Relaxed crystal structures

Pd3Be5 (P4/mmm), relaxed in r2SCAN:
{"group": "P4/mmm", "cell": {"a": 2.816, "c": 10.566}, "sites": [["Pd", "1a", 0, 0, 0], ["Be", "2h", 0.5, 0.5, 0.1279], ["Be", "2g", 0, 0, 0.2379], ["Pd", "2h", 0.5, 0.5, 0.3657], ["Be", "1b", 0, 0, 0.5]]}

PdBe4Zn (F-43m), relaxed in r2SCAN:
{"group": "F-43m", "cell": {"a": 6.152}, "sites": [["Pd", "4a", 0, 0, 0], ["Zn", "4c", 0.25, 0.25, 0.25], ["Be", "16e", 0.6256, 0.6256, 0.6256]]}

PdBe4Cd (F-43m), relaxed in r2SCAN:
{"group": "F-43m", "cell": {"a": 6.372}, "sites": [["Pd", "4a", 0, 0, 0], ["Cd", "4c", 0.25, 0.25, 0.25], ["Be", "16e", 0.6264, 0.6264, 0.6264]]}

PdBe4Zn (P63mc), relaxed in r2SCAN:
{"group": "P6_3mc", "cell": {"a": 4.373, "c": 7.022}, "sites": [["Pd", "2b", "1/3", "2/3", 0.0625], ["Zn", "2b", "1/3", "2/3", 0.4436], ["Be", "2a", 0, 0, 0.0067], ["Be", "6c", 0.8339, 0.1661, 0.2549]]}

Th2PdSi3 (P6/mmm), relaxed in r2SCAN:
{"group": "P6/mmm", "cell": {"a": 8.203, "c": 4.305}, "sites": [["Th", "1a", 0, 0, 0], ["Th", "3f", 0.5, 0, 0], ["Pd", "2d", "1/3", "2/3", 0.5], ["Si", "6m", 0.166, 0.332, 0.5]]}

PdCuBe3Al (R3m), relaxed in r2SCAN:
{"group": "R3m", "cell": {"a": 4.465, "c": 10.88}, "sites": [["Pd", "3a", 0, 0, 0.375], ["Al", "3a", 0, 0, 0.6206], ["Cu", "3a", 0, 0, -0.0079], ["Be", "9b", 0.5009, 0.4991, 0.4937]]}

PdBe4Zn (P63mc), relaxed in r2SCAN:
{"group": "P6_3mc", "cell": {"a": 4.354, "c": 14.179}, "sites": [["Pd", "2a", 0, 0, 0.094], ["Pd", "2b", "1/3", "2/3", 0.8423], ["Zn", "2a", 0, 0, 0.4036], ["Zn", "2b", "1/3", "2/3", 0.6549], ["Be", "2b", "1/3", "2/3", 0.1214], ["Be", "2b", "1/3", "2/3", 0.374], ["Be", "6c", 0.4994, 0.5006, -0.0016], ["Be", "6c", 0.1677, 0.8323, 0.2482]]}

PdBe4Zn (R3m), relaxed in r2SCAN:
{"group": "R3m", "cell": {"a": 4.382, "c": 10.886}, "sites": [["Pd", "3a", 0, 0, 0.375], ["Be", "3a", 0, 0, 0.6141], ["Zn", "3a", 0, 0, -0.0075], ["Be", "9b", 0.5006, 0.4994, 0.494]]}
